Relaxed structures from a DFT study of interstitial H in amorphous InGaZnO4

They can include metastable forms and reference structures, such as a clean host or a free molecule. Learned potentials proposed many of the starting structures, and made any amorphous part.

A periodic cell (Ga24HIn24O96Zn24, charge +1), relaxed in HSE06:
169
Lattice="12.9342 0 0 0 12.9342 0 0 0 12.9342" pbc="T T T"
O 1.125 1.395 0.053
O 11.566 8.52 0.139
O 0.444 11.237 0.131
O 12.037 3.185 0.198
O 1.993 4.385 0.177
In 7.767 8.71 0.29
In 10.146 11.801 0.303
O 5.355 11.325 0.371
In 10.231 4.078 0.674
O 8.251 5.245 0.839
O 8.832 2.539 0.935
Zn 3.827 3.78 0.884
O 10.937 6.034 0.911
O 1.009 6.943 0.928
O 2.682 9.524 1.036
Zn 7.115 3.603 1.072
Zn 7.087 11.418 1.289
O 10.958 0.315 1.473
O 4.599 7.499 1.536
Zn 12.131 1.892 1.638
In 4.675 9.79 1.583
Ga 1.588 10.928 1.571
Zn 2.159 1.305 1.662
O 9.114 8.072 1.834
Ga 10.822 8.819 1.824
O 2.736 12.376 1.778
O 6.715 9.519 1.943
Zn 12.498 6.3 2.047
In 2.528 7.632 2.034
Ga 8.783 6.307 2.244
O 10.474 10.592 2.225
O 7.894 12.816 2.175
O 5.64 3.933 2.3
O 3.046 2.818 2.549
In 9.377 1.325 2.671
O 10.727 3.001 2.713
O 0.428 0.904 2.792
In 5.249 5.898 2.897
Zn 11.956 12.17 2.868
O 0.457 10.798 3.01
O 5.236 0.563 3.143
O 11.859 7.955 3.105
O 3.085 5.874 3.17
O 7.187 6.607 3.246
Zn 4.904 2.464 3.323
O 0.019 4.875 3.255
Ga 3.761 12.419 3.289
O 4.407 10.72 3.451
In 1.886 4.15 3.649
Zn 7.338 8.658 3.599
O 2.526 8.778 3.748
Ga 6.915 0.015 3.804
O 9.662 5.789 3.8
O 10.389 12.854 4.108
O 7.852 1.552 4.229
In 11.247 4.274 4.283
In 0.493 9.188 4.367
In 9.623 10.873 4.357
O 7.485 11.268 4.441
Ga 0.977 0.958 4.514
O 2.782 0.34 4.645
O 8.952 8.858 4.718
Ga 3.993 9.424 4.785
In 10.645 7.572 4.872
O 1.056 2.72 4.992
Zn 7.788 5.623 4.953
O 5.326 5.853 5.038
Zn 2.656 6.671 5.02
O 5.89 8.92 4.952
O 0.804 7.209 5.169
O 5.101 2.722 5.32
O 11.594 9.676 5.255
O 12.748 0.096 5.642
O 2.777 4.679 5.686
Ga 6.275 10.847 5.816
O 6.006 12.869 5.819
O 11.003 2.891 5.853
Ga 4.606 4.435 5.928
O 11.25 5.791 5.885
O 8.06 4.031 6.021
O 3.7 7.943 5.983
In 10.719 0.691 6.076
In 7.137 2.081 6.099
In 4.16 0.83 6.17
Ga 5.521 7.494 6.192
H 2.299 8.963 6.227
O 4.398 10.663 6.162
O 1.643 9.7 6.255
O 7.323 6.817 6.44
O 9.979 11.489 6.462
In 0.058 6.354 6.822
Zn 8.369 8.441 6.792
In 1.54 3.26 6.893
Ga 9.632 3.581 6.878
O 10.397 8.173 7.036
Ga 11.072 9.997 7.038
O 9.017 1.744 7.104
O 7.256 10.063 7.227
Zn 0.734 12.427 7.15
O 2.699 12.509 7.438
O 3.352 2.326 7.556
O 5.331 4.615 7.633
Ga 3.619 10.945 7.814
O 5.973 1.69 7.94
O 0.763 4.806 7.937
Zn 8.64 11.272 7.882
O 0.733 1.574 8.001
Ga 1.032 9.46 8.008
O 12.676 10.829 7.96
O 5.503 7.707 8.128
O 0.283 7.841 8.237
Zn 10.128 6.635 8.303
O 9.888 4.701 8.36
O 11.009 0.503 8.521
Ga 4.868 3.054 8.458
In 6.834 6.098 8.475
Zn 2.414 0.97 8.796
O 8.426 7.499 8.788
O 10.189 10.265 8.82
O 5.122 11.318 8.772
Zn 6.068 0.047 8.934
O 2.605 9.797 8.857
Zn 9.145 1.199 8.99
In 6.03 9.417 9.13
O 7.986 12.586 9.094
Ga 12.359 1.567 9.308
In 11.475 11.68 9.675
Zn 0.464 4.46 9.797
O 11.845 3.215 9.859
Ga 10.14 3.953 10.075
Zn 12.921 7.516 10.113
In 9.407 8.77 10.135
O 4.485 3.252 10.195
O 0.003 0.083 10.319
O 9.024 2.556 10.281
O 7.039 5.201 10.283
O 11.009 7.336 10.257
O 7.673 9.903 10.262
O 2.992 0.71 10.521
O 1.484 3.076 10.746
O 0.687 9.148 10.92
O 4.845 9.549 10.918
O 0.512 5.927 11.041
In 2.773 9.204 11.014
In 7.846 11.77 11.072
O 5.892 12.694 11.06
Ga 3.157 2.422 11.152
Zn 5.849 4.114 11.304
O 11.066 10.786 11.521
O 9.997 5.031 11.558
O 2.892 11.21 11.628
Ga 4.714 11.305 11.567
O 9.24 0.115 11.799
Zn 7.93 6.022 11.792
In 1.476 12.698 11.762
O 3.134 7.242 11.898
O 9.078 7.693 11.933
Zn 8.536 1.899 12.034
Ga 10.727 6.808 12.13
Ga 12.518 9.83 12.216
Zn 5.471 1.204 12.284
O 6.7 2.638 12.31
O 6.479 7.413 12.289
Ga 1.714 6.071 12.398
Ga 0.759 3.142 12.461
Ga 4.816 6.849 12.654
O 3.87 2.072 12.811
O 4.882 5.04 12.754
O 8.36 10.69 12.874

A periodic cell (Ga24HIn24O96Zn24, charge -1), relaxed in r2SCAN:
169
Lattice="12.9342 0 0 0 12.9342 0 0 0 12.9342" pbc="T T T"
O 0.397 11.254 0.136
O 12.057 3.207 0.174
O 1.988 4.347 0.231
O 11.561 8.559 0.25
In 7.74 8.729 0.264
In 10.235 11.803 0.283
O 5.363 11.267 0.431
In 10.224 4.077 0.607
O 8.238 5.239 0.811
Zn 3.818 3.741 0.857
O 0.981 6.89 0.942
O 8.83 2.546 0.964
O 10.871 6.051 0.967
Zn 7.11 3.628 1.115
O 2.698 9.541 1.092
Zn 7.102 11.428 1.282
O 10.996 0.343 1.484
Zn 2.238 1.275 1.532
Ga 1.581 10.968 1.533
Zn 12.169 1.916 1.608
O 4.628 7.5 1.595
In 4.654 9.814 1.764
O 2.784 12.358 1.808
O 9.064 8.11 1.876
Ga 10.764 8.886 1.868
In 2.523 7.613 2
O 6.704 9.528 1.995
Zn 12.459 6.316 2.06
Ga 8.852 6.295 2.182
O 7.927 12.795 2.183
O 10.451 10.65 2.262
O 5.681 3.936 2.389
O 3.085 2.787 2.52
O 0.499 0.979 2.742
In 9.401 1.331 2.692
O 10.779 3 2.706
Zn 11.984 12.246 2.903
In 5.261 5.909 2.969
O 0.463 10.889 2.997
O 5.229 0.517 3.092
O 11.823 7.972 3.1
O 3.099 5.895 3.216
O 7.236 6.567 3.24
Zn 4.926 2.429 3.325
O 0.035 4.965 3.317
Ga 3.732 12.418 3.366
Zn 7.403 8.607 3.55
In 1.913 4.164 3.578
O 9.733 5.771 3.73
O 4.213 10.66 3.695
O 2.32 8.661 3.755
Ga 6.909 12.914 3.787
O 10.437 12.913 4.136
O 7.816 1.537 4.189
In 11.286 4.219 4.317
In 0.36 9.23 4.3
In 9.654 10.913 4.367
O 7.48 11.233 4.437
Ga 0.996 1.071 4.48
O 2.775 0.391 4.692
O 9.007 8.838 4.715
In 10.658 7.509 4.849
Zn 7.867 5.568 4.886
O 1.01 2.833 4.954
Zn 2.377 6.729 5.053
Ga 3.349 9.603 5.094
O 5.452 5.919 5.17
O 6.221 8.833 5.174
O 11.5 9.827 5.151
O 5.077 2.752 5.313
O 0.55 7.322 5.313
O 12.847 0.123 5.606
O 2.799 4.766 5.682
O 5.955 12.842 5.748
Ga 6.239 10.81 5.802
O 10.985 2.829 5.889
O 8.024 3.931 5.869
Ga 4.616 4.471 5.96
O 11.059 5.663 5.963
O 3.559 7.944 5.965
O 1.696 10.09 5.997
In 7.1 2.017 6.072
In 10.804 0.643 6.168
Ga 5.31 7.558 6.171
In 4.158 0.897 6.253
O 4.451 10.54 6.345
Zn 7.965 8.549 6.4
O 7.972 6.63 6.512
O 9.972 11.493 6.465
Zn 1.032 11.903 6.545
Ga 9.548 3.519 6.835
In 1.475 3.445 6.871
In 12.663 6.55 7.012
O 10.896 8.061 7.023
Ga 11.146 9.995 7.012
O 8.929 1.715 7.134
O 7.282 10.149 7.285
O 2.76 12.544 7.426
O 3.275 2.441 7.548
Zn 9.705 6.576 7.644
O 5.381 4.583 7.662
Ga 1.256 9.419 7.746
O 12.778 10.713 7.755
O 5.826 1.612 7.894
O 0.667 4.968 7.93
O 0.621 1.867 7.986
O 5.684 7.645 8.001
Ga 3.726 11.052 7.976
Zn 8.734 11.277 7.952
O 9.523 4.687 8.3
O 0.672 7.834 8.323
O 11.017 0.491 8.398
In 7.007 6 8.422
Ga 4.808 3.046 8.479
Zn 2.164 1.03 8.67
O 2.677 9.817 8.833
O 10.32 10.289 8.789
O 8.488 7.481 8.909
O 5.23 11.334 8.922
Zn 6.113 0.089 9.026
Zn 9.202 1.193 9.014
In 6.16 9.373 9.125
O 8.017 12.603 9.132
Ga 12.213 1.72 9.229
In 11.798 11.643 9.639
O 11.704 3.402 9.71
Zn 0.42 4.474 9.76
Ga 9.993 4.058 10.021
Zn 0.145 7.501 10.12
In 9.575 8.758 10.114
O 4.52 3.149 10.245
O 2.873 0.652 10.348
O 9.003 2.556 10.302
O 7.032 5.171 10.296
O 7.782 9.877 10.287
H 0.583 11.149 10.278
O 12.598 0.49 10.52
O 11.228 7.538 10.514
O 1.509 3.129 10.713
O 4.911 9.509 10.908
In 2.828 9.211 11.039
Ga 3.116 2.297 11.107
O 0.534 5.862 11.065
In 7.926 11.751 11.091
O 5.944 12.693 11.138
Zn 5.857 4.098 11.326
O 0.843 8.872 11.278
O 9.96 5.091 11.545
O 11.05 10.737 11.504
Ga 4.768 11.274 11.602
In 1.33 12.605 11.558
Zn 7.985 6.046 11.739
O 2.949 11.225 11.682
O 9.243 0.146 11.868
O 3.175 7.196 11.975
O 9.087 7.711 11.965
Zn 8.527 1.907 12.061
Ga 10.777 6.919 12.214
Ga 12.521 9.801 12.205
Zn 5.492 1.191 12.333
O 6.486 7.381 12.29
O 6.695 2.642 12.365
Ga 0.776 3.106 12.415
Ga 1.722 6.037 12.412
Ga 4.842 6.815 12.717
O 3.847 2.003 12.791
O 4.925 4.995 12.819
O 1.171 1.347 12.889
O 8.391 10.693 12.917

A periodic cell (Ga24HIn24O96Zn24, charge -1), relaxed in HSE06:
169
Lattice="12.9342 0 0 0 12.9342 0 0 0 12.9342" pbc="T T T"
O 0.429 11.254 0.137
O 12.052 3.203 0.184
O 1.972 4.359 0.213
O 11.564 8.584 0.263
In 7.748 8.713 0.285
In 10.211 11.8 0.288
O 5.355 11.251 0.45
In 10.223 4.094 0.575
Zn 3.787 3.74 0.835
O 8.255 5.244 0.819
O 10.908 6.043 0.936
O 8.851 2.56 0.955
O 1.009 6.885 0.952
Zn 7.12 3.635 1.108
O 2.715 9.543 1.124
Zn 7.11 11.413 1.285
O 10.974 0.327 1.491
Ga 1.589 10.963 1.544
Zn 2.202 1.275 1.554
Zn 12.129 1.921 1.627
O 4.626 7.489 1.61
In 4.663 9.805 1.778
O 2.769 12.366 1.829
O 9.073 8.087 1.871
Ga 10.763 8.885 1.881
In 2.533 7.616 2.01
O 6.705 9.516 2.001
Zn 12.473 6.308 2.057
Ga 8.826 6.286 2.206
O 7.906 12.807 2.18
O 10.423 10.641 2.271
O 5.697 3.943 2.401
O 3.07 2.804 2.518
In 9.388 1.329 2.689
O 10.758 2.988 2.729
O 0.482 0.99 2.755
Zn 11.972 12.24 2.905
In 5.253 5.897 2.976
O 0.447 10.871 2.988
O 5.224 0.521 3.113
O 11.816 7.963 3.107
O 3.097 5.892 3.223
Zn 4.914 2.44 3.321
O 0.03 4.947 3.323
O 7.221 6.561 3.253
Ga 3.734 12.418 3.369
In 1.911 4.17 3.59
Zn 7.396 8.597 3.559
O 9.721 5.77 3.739
O 4.201 10.656 3.687
O 2.31 8.658 3.757
Ga 6.907 12.919 3.789
O 10.422 12.901 4.148
O 7.815 1.534 4.193
In 11.272 4.221 4.312
In 0.356 9.224 4.299
In 9.653 10.911 4.383
O 7.48 11.247 4.45
Ga 0.997 1.079 4.485
O 2.776 0.397 4.689
O 9.012 8.837 4.709
In 10.658 7.514 4.849
Zn 7.863 5.561 4.907
O 1.046 2.831 4.966
Zn 2.386 6.732 5.059
Ga 3.344 9.603 5.088
O 5.438 5.924 5.173
O 6.228 8.834 5.183
O 11.504 9.817 5.15
O 5.078 2.76 5.316
O 0.56 7.331 5.319
O 12.847 0.136 5.606
O 2.802 4.769 5.688
Ga 6.243 10.819 5.811
O 5.945 12.851 5.76
O 10.978 2.824 5.872
O 8.023 3.916 5.882
O 11.073 5.68 5.941
Ga 4.614 4.474 5.966
O 3.568 7.952 5.959
O 1.697 10.088 5.994
In 7.101 2.012 6.07
In 10.805 0.637 6.164
In 4.157 0.909 6.236
Ga 5.313 7.564 6.171
O 4.452 10.541 6.327
Zn 7.965 8.55 6.387
O 7.943 6.628 6.532
O 9.98 11.476 6.474
Zn 1.022 11.897 6.537
Ga 9.549 3.49 6.834
In 1.489 3.448 6.876
In 12.667 6.551 6.997
O 10.874 8.057 7.013
Ga 11.149 9.984 7.012
O 8.934 1.691 7.116
O 7.287 10.15 7.28
O 2.763 12.547 7.406
O 3.289 2.438 7.535
Zn 9.696 6.539 7.629
O 5.366 4.598 7.668
Ga 1.253 9.417 7.738
O 12.778 10.706 7.743
O 5.847 1.629 7.893
O 0.66 4.968 7.907
O 0.64 1.885 7.993
O 5.685 7.678 8.004
Ga 3.718 11.055 7.95
Zn 8.746 11.257 7.973
O 9.582 4.651 8.288
O 0.642 7.845 8.312
O 11.033 0.495 8.392
In 6.97 6.032 8.441
Ga 4.816 3.048 8.471
Zn 2.178 1.023 8.659
O 2.678 9.818 8.815
O 10.34 10.277 8.805
O 8.512 7.422 8.929
O 5.229 11.344 8.876
Zn 6.126 0.087 9.009
Zn 9.21 1.184 9.002
In 6.143 9.41 9.115
O 8.025 12.598 9.141
Ga 12.232 1.715 9.227
In 11.806 11.633 9.645
O 11.73 3.386 9.739
Zn 0.441 4.475 9.747
Ga 10.02 4.042 10.017
Zn 0.146 7.522 10.125
In 9.566 8.735 10.094
O 4.512 3.134 10.23
O 7.797 9.888 10.229
O 9.033 2.543 10.296
O 6.992 5.193 10.294
H 0.566 11.112 10.277
O 2.856 0.651 10.351
O 12.625 0.468 10.496
O 11.234 7.57 10.543
O 1.508 3.13 10.72
O 4.906 9.534 10.886
O 0.581 5.88 11.03
In 2.83 9.221 11.023
Ga 3.106 2.294 11.101
In 7.914 11.736 11.087
O 5.938 12.671 11.144
Zn 5.829 4.101 11.323
O 0.856 8.881 11.292
O 9.944 5.091 11.527
O 11.069 10.776 11.533
Ga 4.76 11.273 11.631
In 1.333 12.609 11.569
Zn 7.994 6.056 11.713
O 2.945 11.223 11.673
O 9.193 0.127 11.9
O 3.19 7.213 11.974
O 9.084 7.725 11.96
Zn 8.533 1.911 12.055
Ga 10.775 6.956 12.231
Ga 12.529 9.818 12.21
Zn 5.503 1.209 12.307
O 6.486 7.391 12.313
O 6.703 2.655 12.357
Ga 0.767 3.107 12.416
Ga 1.732 6.053 12.401
Ga 4.845 6.817 12.727
O 3.857 2.013 12.769
O 4.914 5.002 12.825
O 1.185 1.355 12.881
O 8.374 10.671 12.904

A periodic cell (Ga24HIn24O96Zn24, charge -1), relaxed in r2SCAN:
169
Lattice="12.9342 0 0 0 12.9342 0 0 0 12.9342" pbc="T T T"
O 8.386 10.676 -0.001
O 0.506 11.279 0.026
O 12.015 3.149 0.112
O 1.913 4.366 0.336
O 11.545 8.617 0.271
In 7.743 8.714 0.315
In 10.176 11.842 0.44
O 5.332 11.271 0.472
In 10.253 4.09 0.642
Zn 3.823 3.774 0.775
O 8.267 5.225 0.815
O 10.936 6.053 0.937
O 8.886 2.521 1.012
O 0.96 6.951 0.957
O 2.734 9.503 1.033
Zn 7.183 3.592 1.22
Zn 7.08 11.438 1.297
Zn 2.448 1.358 1.372
Ga 1.577 10.895 1.5
Zn 12.213 1.891 1.591
O 4.594 7.459 1.645
O 11.178 0.264 1.654
In 4.648 9.776 1.8
O 9.068 8.081 1.898
Ga 10.762 8.898 1.909
O 2.645 12.392 1.883
O 6.698 9.534 2.015
Zn 12.445 6.351 2.093
In 2.503 7.591 2.075
Ga 8.757 6.285 2.226
O 8.077 12.723 2.183
O 10.344 10.636 2.321
O 3.388 2.885 2.436
O 0.921 1.966 2.583
O 5.983 3.973 2.64
O 10.82 2.986 2.709
O 0.239 10.523 2.677
In 9.472 1.33 2.769
O 5.352 0.499 2.936
In 5.21 5.855 3.015
Zn 11.982 12.06 3.123
In 1.77 3.976 3.244
O 11.724 7.932 3.174
O 12.932 5 3.34
O 3.022 5.81 3.266
O 7.183 6.607 3.269
Ga 3.828 12.452 3.297
Zn 5.072 2.43 3.369
Zn 7.363 8.616 3.585
O 9.665 5.697 3.728
O 2.287 8.781 3.712
O 4.226 10.69 3.695
Ga 6.962 12.895 3.752
Ga 1.251 1.203 4.239
O 7.82 1.528 4.192
In 11.279 4.195 4.329
In 0.301 9.171 4.303
O 10.353 12.9 4.25
In 9.589 10.902 4.423
O 7.433 11.208 4.43
O 3.026 0.622 4.543
O 0.331 12.642 4.525
In 10.517 7.4 4.849
O 8.977 8.836 4.757
Zn 7.75 5.523 4.916
O 1.187 2.861 5.024
Zn 2.365 6.58 5.117
Ga 3.266 9.63 5.096
O 5.467 5.922 5.211
O 6.183 8.841 5.191
O 11.537 10.006 5.178
O 0.569 7.281 5.287
O 5.129 2.767 5.37
O 5.932 12.842 5.736
Ga 6.166 10.824 5.789
O 10.961 2.786 5.865
O 8.03 3.912 5.929
O 3.501 7.949 5.906
Ga 4.652 4.471 6.036
O 2.879 4.879 6.001
O 11.02 5.622 5.974
O 1.592 10.113 6.012
In 7.109 1.996 6.091
Ga 5.239 7.578 6.171
In 10.687 0.613 6.26
In 4.155 0.933 6.282
O 4.384 10.537 6.343
Zn 0.704 11.928 6.289
Zn 7.895 8.532 6.428
O 7.989 6.614 6.518
O 9.858 11.448 6.542
H 12.372 0.122 6.75
In 1.542 3.503 6.942
Ga 9.579 3.51 6.851
In 12.649 6.55 6.984
O 10.873 8.043 6.961
Ga 11.078 9.963 7.017
O 8.943 1.687 7.174
O 7.184 10.142 7.294
O 2.651 12.568 7.292
O 3.314 2.432 7.628
Zn 9.704 6.507 7.644
O 5.477 4.557 7.717
Ga 1.192 9.458 7.763
O 5.878 1.592 7.936
O 12.672 10.679 7.868
Ga 3.616 11.115 7.933
O 0.615 1.952 8.037
O 0.497 4.932 7.966
O 5.65 7.655 7.997
Zn 8.621 11.241 8.004
O 9.681 4.619 8.344
O 0.666 7.83 8.297
In 6.958 6.009 8.448
Ga 4.862 3.026 8.514
Zn 2.086 0.925 8.648
O 10.842 0.505 8.754
O 2.609 9.882 8.846
O 10.2 10.199 8.802
O 8.494 7.398 8.909
O 5.111 11.354 8.932
Zn 6.047 0.069 9.085
Zn 9.049 1.252 9.103
In 6.064 9.411 9.109
O 7.959 12.59 9.184
Ga 12.26 1.603 9.274
In 11.58 11.607 9.594
Zn 0.351 4.458 9.797
O 11.741 3.216 9.965
O 0.126 0.067 10.107
Ga 10.038 3.994 10.084
Zn 0.126 7.54 10.1
In 9.488 8.691 10.131
O 2.969 0.673 10.296
O 4.594 3.17 10.282
O 7.017 5.209 10.341
O 7.719 9.87 10.274
O 8.872 2.62 10.376
O 11.22 7.583 10.542
O 1.561 3.204 10.752
O 4.891 9.465 10.926
Ga 3.149 2.324 11.034
O 0.748 9.137 11.039
In 2.798 9.197 11.044
O 0.521 5.908 11.069
In 7.961 11.731 11.123
O 5.96 12.661 11.184
Zn 5.93 4.081 11.386
O 11.077 10.864 11.527
O 9.985 5.095 11.555
O 2.99 11.213 11.641
Ga 4.805 11.227 11.619
In 1.509 12.648 11.621
Zn 7.989 6.03 11.78
O 9.244 0.149 11.958
O 3.142 7.186 11.979
O 9.077 7.697 11.996
Zn 8.512 1.907 12.131
Ga 10.783 6.909 12.215
Ga 12.488 9.851 12.229
Zn 5.49 1.16 12.374
Ga 0.759 3.117 12.419
Ga 1.677 6.045 12.449
O 6.471 7.382 12.352
O 6.67 2.621 12.485
Ga 4.817 6.832 12.749
O 1.144 1.346 12.842
O 3.81 1.976 12.755
O 4.947 5.009 12.857

A periodic cell (Ga24HIn24O96Zn24, charge -1), relaxed in HSE06:
169
Lattice="12.9342 0 0 0 12.9342 0 0 0 12.9342" pbc="T T T"
O 0.535 11.268 0.039
O 12.018 3.152 0.125
O 1.911 4.372 0.304
O 11.552 8.631 0.277
In 7.754 8.703 0.322
In 10.181 11.839 0.428
O 5.338 11.247 0.486
In 10.253 4.099 0.614
Zn 3.803 3.776 0.766
O 8.28 5.233 0.82
O 10.959 6.043 0.911
O 8.894 2.537 0.996
O 0.991 6.936 0.964
O 2.747 9.505 1.08
Zn 7.182 3.604 1.198
Zn 7.101 11.413 1.303
Zn 2.432 1.364 1.377
Ga 1.591 10.899 1.518
Zn 12.186 1.907 1.616
O 11.159 0.261 1.652
O 4.591 7.444 1.658
In 4.66 9.767 1.809
O 9.074 8.061 1.886
Ga 10.757 8.895 1.909
O 2.649 12.401 1.892
O 6.701 9.515 2.017
Zn 12.455 6.347 2.082
In 2.513 7.588 2.086
Ga 8.741 6.279 2.241
O 8.042 12.744 2.183
O 10.338 10.63 2.314
O 3.363 2.894 2.438
O 0.906 1.964 2.596
O 5.957 3.977 2.609
O 10.79 2.981 2.719
O 0.27 10.556 2.719
In 9.452 1.328 2.751
O 5.341 0.503 2.971
In 5.2 5.846 3.026
Zn 11.972 12.065 3.13
O 11.725 7.933 3.17
In 1.761 3.976 3.26
O 12.918 4.98 3.333
O 3.02 5.801 3.274
O 7.172 6.591 3.278
Ga 3.826 12.447 3.303
Zn 5.052 2.443 3.37
Zn 7.353 8.598 3.591
O 9.66 5.711 3.738
O 2.277 8.749 3.728
O 4.205 10.68 3.681
Ga 6.959 12.905 3.76
Ga 1.251 1.211 4.247
O 7.823 1.527 4.205
O 10.316 12.885 4.234
In 11.251 4.21 4.314
In 0.301 9.167 4.304
In 9.582 10.893 4.427
O 7.429 11.223 4.442
O 3.011 0.599 4.551
O 0.273 12.7 4.575
O 8.982 8.832 4.741
In 10.532 7.416 4.845
Zn 7.747 5.519 4.939
O 1.233 2.866 5.032
Zn 2.371 6.586 5.13
Ga 3.264 9.622 5.09
O 5.455 5.922 5.215
O 6.19 8.838 5.2
O 11.537 9.996 5.17
O 0.566 7.284 5.292
O 5.127 2.774 5.376
O 10.944 2.795 5.829
Ga 6.173 10.833 5.801
O 5.924 12.853 5.759
O 8.026 3.898 5.947
O 3.514 7.954 5.91
Ga 4.648 4.475 6.05
O 2.881 4.887 6.03
O 11.026 5.644 5.959
O 1.595 10.11 6.004
In 7.108 1.991 6.097
In 10.678 0.618 6.206
Ga 5.245 7.58 6.176
In 4.149 0.94 6.269
O 4.386 10.538 6.32
Zn 0.688 11.922 6.29
Zn 7.9 8.535 6.411
O 7.96 6.614 6.537
O 9.861 11.43 6.537
H 12.303 0.155 6.801
Ga 9.579 3.485 6.85
In 1.555 3.499 6.949
O 10.854 8.049 6.949
In 12.65 6.546 6.975
Ga 11.08 9.962 7.012
O 8.961 1.661 7.158
O 7.194 10.143 7.29
O 2.659 12.57 7.287
O 3.329 2.424 7.617
Zn 9.696 6.475 7.621
O 5.47 4.568 7.726
Ga 1.188 9.459 7.749
O 12.677 10.692 7.848
O 5.907 1.612 7.944
O 0.501 4.932 7.946
Ga 3.614 11.111 7.905
O 0.628 1.956 8.049
O 5.656 7.679 8.002
Zn 8.638 11.229 8.019
O 9.725 4.588 8.331
O 0.628 7.847 8.283
Ga 4.869 3.025 8.509
In 6.934 6.032 8.466
Zn 2.091 0.909 8.652
O 10.85 0.5 8.833
O 2.612 9.875 8.821
O 10.227 10.195 8.817
O 8.52 7.345 8.926
O 5.115 11.356 8.884
Zn 6.056 0.063 9.07
Zn 9.057 1.238 9.099
In 6.063 9.439 9.099
O 7.962 12.581 9.195
Ga 12.277 1.595 9.288
In 11.592 11.61 9.601
Zn 0.373 4.458 9.783
O 11.763 3.211 9.977
O 0.162 0.045 10.094
Ga 10.061 3.982 10.079
Zn 0.125 7.555 10.101
In 9.487 8.671 10.107
O 7.738 9.874 10.235
O 2.967 0.67 10.308
O 4.578 3.162 10.271
O 6.987 5.228 10.342
O 8.893 2.616 10.368
O 11.224 7.606 10.563
O 1.555 3.193 10.752
O 4.891 9.485 10.899
Ga 3.139 2.32 11.036
O 0.566 5.922 11.037
O 0.765 9.142 11.044
In 2.807 9.203 11.006
In 7.948 11.716 11.124
O 5.954 12.64 11.19
Zn 5.898 4.088 11.376
O 9.981 5.093 11.541
O 11.119 10.902 11.548
O 2.989 11.201 11.639
Ga 4.8 11.219 11.646
In 1.515 12.64 11.627
Zn 7.992 6.039 11.765
O 9.2 0.128 11.986
O 3.155 7.21 11.974
O 9.074 7.707 11.984
Zn 8.513 1.909 12.12
Ga 10.774 6.924 12.219
Ga 12.507 9.856 12.236
Zn 5.492 1.173 12.349
Ga 0.753 3.114 12.417
Ga 1.694 6.056 12.434
O 6.468 7.398 12.371
O 6.671 2.63 12.466
O 3.814 1.982 12.749
O 1.158 1.346 12.828
O 4.93 5.019 12.849
Ga 4.818 6.837 12.755
O 8.388 10.656 12.924
